Relaxed structures: Fm-3m Pt(111) on I4/mmm Sr4P2O(001)

10 cells of Pt(111) on 3 of Sr4P2O(001), with [1-21] along [010]; the film is strained by +3.4% and −0.5% in the plane and −1.8% along its normal. The learned potential PET-MAD placed the film on the substrate, for up to three pairs of terminations. DFT then relaxed up to 6 Å on each side of the interface, with the rest of the substrate held and the rest of the film rigid, and the same atoms of each slab alone.

The interface (O9P18Pt60Sr36), relaxed in r2SCAN+rVV10:
123
Lattice="4.796 0 0 0 14.3879 0 0 0 48" pbc="T T F"
Sr 0.003 0.01 6.577
Sr 0.003 4.806 6.577
Sr 0.003 9.601 6.577
P 2.391 2.393 7.144
P 2.391 7.189 7.144
P 2.391 11.985 7.144
O 4.795 -0.001 9.17
O 4.795 4.795 9.17
O 4.795 9.591 9.17
Sr 2.397 0 9.287
Sr 4.793 2.398 9.29
Sr 2.397 4.796 9.287
Sr 4.793 7.194 9.29
Sr 2.397 9.592 9.287
Sr 4.793 11.99 9.29
P 2.398 2.398 11.498
P 2.398 7.194 11.498
P 2.398 11.99 11.498
Sr 0 0 12.134
Sr 0 4.796 12.134
Sr 0 9.592 12.134
Sr 2.398 2.398 14.526
Sr 2.398 7.194 14.526
Sr 2.398 11.99 14.526
P 0 0 15.162
P 0 4.796 15.162
P 0 9.592 15.162
Sr 2.398 0 17.317
Sr 0 2.398 17.317
O 2.398 2.398 17.317
Sr 2.398 4.796 17.317
Sr 0 7.194 17.317
O 2.398 7.194 17.317
Sr 2.398 9.592 17.317
Sr 0 11.99 17.317
O 2.398 11.99 17.317
P 0 0 19.471
P 0 4.796 19.471
P 0 9.592 19.471
Sr 2.398 2.398 20.108
Sr 2.398 7.194 20.108
Sr 2.398 11.99 20.108
Sr 0 0 22.499
Sr 0 4.796 22.499
Sr 0 9.592 22.499
P 2.398 2.398 23.136
P 2.398 7.194 23.136
P 2.398 11.99 23.136
O 0.007 4.797 25.03
O 4.794 0.013 25.13
O 4.793 9.58 25.131
Sr 0.004 2.409 25.202
Sr 2.405 4.797 25.191
Sr 0.004 7.185 25.203
Sr 2.395 0.002 25.273
Sr 2.395 9.591 25.273
Sr 0.002 11.991 25.32
P 2.414 2.536 27.447
P 2.413 7.059 27.446
P 2.403 11.992 27.463
Sr 0.022 4.796 27.788
Sr 4.76 0.158 27.921
Sr 4.757 9.438 27.922
Pt 2.442 3.241 29.755
Pt 2.442 6.362 29.755
Pt 2.456 11.996 29.828
Pt 2.396 0.46 30.277
Pt 0.05 1.975 30.316
Pt 0.05 7.628 30.317
Pt 2.396 9.145 30.279
Pt 0.045 10.639 30.448
Pt 0.045 13.354 30.45
Pt 4.795 4.803 30.48
Pt 1.772 4.802 32.384
Pt 1.683 1.975 32.495
Pt 4.042 3.343 32.545
Pt 4.041 6.261 32.547
Pt 1.684 7.629 32.495
Pt 1.712 10.563 32.532
Pt 1.713 13.43 32.532
Pt 4.087 0.513 32.553
Pt 4.087 9.092 32.552
Pt 4.008 11.996 32.604
Pt 3.304 1.939 34.741
Pt 0.915 3.384 34.736
Pt 3.286 4.802 34.728
Pt 0.915 6.22 34.736
Pt 3.305 7.665 34.741
Pt 0.926 11.996 34.746
Pt 0.916 0.505 34.761
Pt 0.915 9.098 34.761
Pt 3.308 10.537 34.758
Pt 3.309 13.454 34.758
Pt 2.537 0.486 36.946
Pt 0.139 1.925 36.946
Pt 2.537 3.363 36.946
Pt 0.139 4.802 36.946
Pt 2.537 6.241 36.946
Pt 0.139 7.68 36.946
Pt 2.537 9.118 36.946
Pt 0.139 10.557 36.946
Pt 2.537 11.996 36.946
Pt 0.139 13.435 36.946
Pt 4.157 0.488 39.151
Pt 1.759 1.926 39.151
Pt 4.157 3.365 39.151
Pt 1.759 4.804 39.151
Pt 4.157 6.243 39.151
Pt 1.759 7.682 39.151
Pt 4.157 9.12 39.151
Pt 1.759 10.559 39.151
Pt 4.157 11.998 39.151
Pt 1.759 13.437 39.151
Pt 0.979 0.491 41.397
Pt 3.377 1.929 41.397
Pt 0.979 3.368 41.397
Pt 3.377 4.807 41.397
Pt 0.979 6.246 41.397
Pt 3.377 7.685 41.397
Pt 0.979 9.123 41.397
Pt 3.377 10.562 41.397
Pt 0.979 12.001 41.397
Pt 3.377 13.44 41.397

The strained slab of Fm-3m Pt(111) alone (Pt60), relaxed in r2SCAN+rVV10:
60
Lattice="4.796 0 0 0 14.3879 0 0 0 25.6" pbc="T T F"
Pt 2.453 0.49 7.281
Pt 0.055 1.928 7.282
Pt 2.453 3.368 7.282
Pt 0.055 4.807 7.282
Pt 2.453 6.246 7.282
Pt 0.055 7.686 7.282
Pt 2.453 9.125 7.281
Pt 0.055 10.563 7.281
Pt 2.453 12.001 7.281
Pt 0.055 13.439 7.281
Pt 4.098 0.486 9.517
Pt 1.7 1.925 9.517
Pt 4.099 3.364 9.517
Pt 1.701 4.803 9.517
Pt 4.099 6.242 9.517
Pt 1.7 7.681 9.517
Pt 4.098 9.12 9.517
Pt 1.7 10.559 9.517
Pt 4.098 11.997 9.518
Pt 1.7 13.435 9.518
Pt 0.944 0.484 11.713
Pt 3.342 1.923 11.712
Pt 0.945 3.361 11.712
Pt 3.343 4.8 11.712
Pt 0.945 6.239 11.712
Pt 3.342 7.677 11.712
Pt 0.944 9.116 11.712
Pt 3.342 10.555 11.713
Pt 0.944 11.994 11.713
Pt 3.342 13.433 11.713
Pt 2.571 0.483 13.904
Pt 0.173 1.921 13.904
Pt 2.571 3.36 13.904
Pt 0.173 4.799 13.904
Pt 2.571 6.238 13.904
Pt 0.173 7.677 13.904
Pt 2.571 9.115 13.904
Pt 0.173 10.554 13.904
Pt 2.571 11.993 13.904
Pt 0.173 13.432 13.904
Pt 4.191 0.485 16.109
Pt 1.793 1.923 16.109
Pt 4.191 3.362 16.109
Pt 1.793 4.801 16.109
Pt 4.191 6.24 16.109
Pt 1.793 7.678 16.109
Pt 4.191 9.117 16.109
Pt 1.793 10.556 16.109
Pt 4.191 11.995 16.109
Pt 1.793 13.434 16.109
Pt 1.013 0.488 18.354
Pt 3.411 1.926 18.354
Pt 1.013 3.365 18.354
Pt 3.411 4.804 18.354
Pt 1.013 6.243 18.354
Pt 3.411 7.681 18.354
Pt 1.013 9.12 18.354
Pt 3.411 10.559 18.354
Pt 1.013 11.998 18.354
Pt 3.411 13.437 18.354
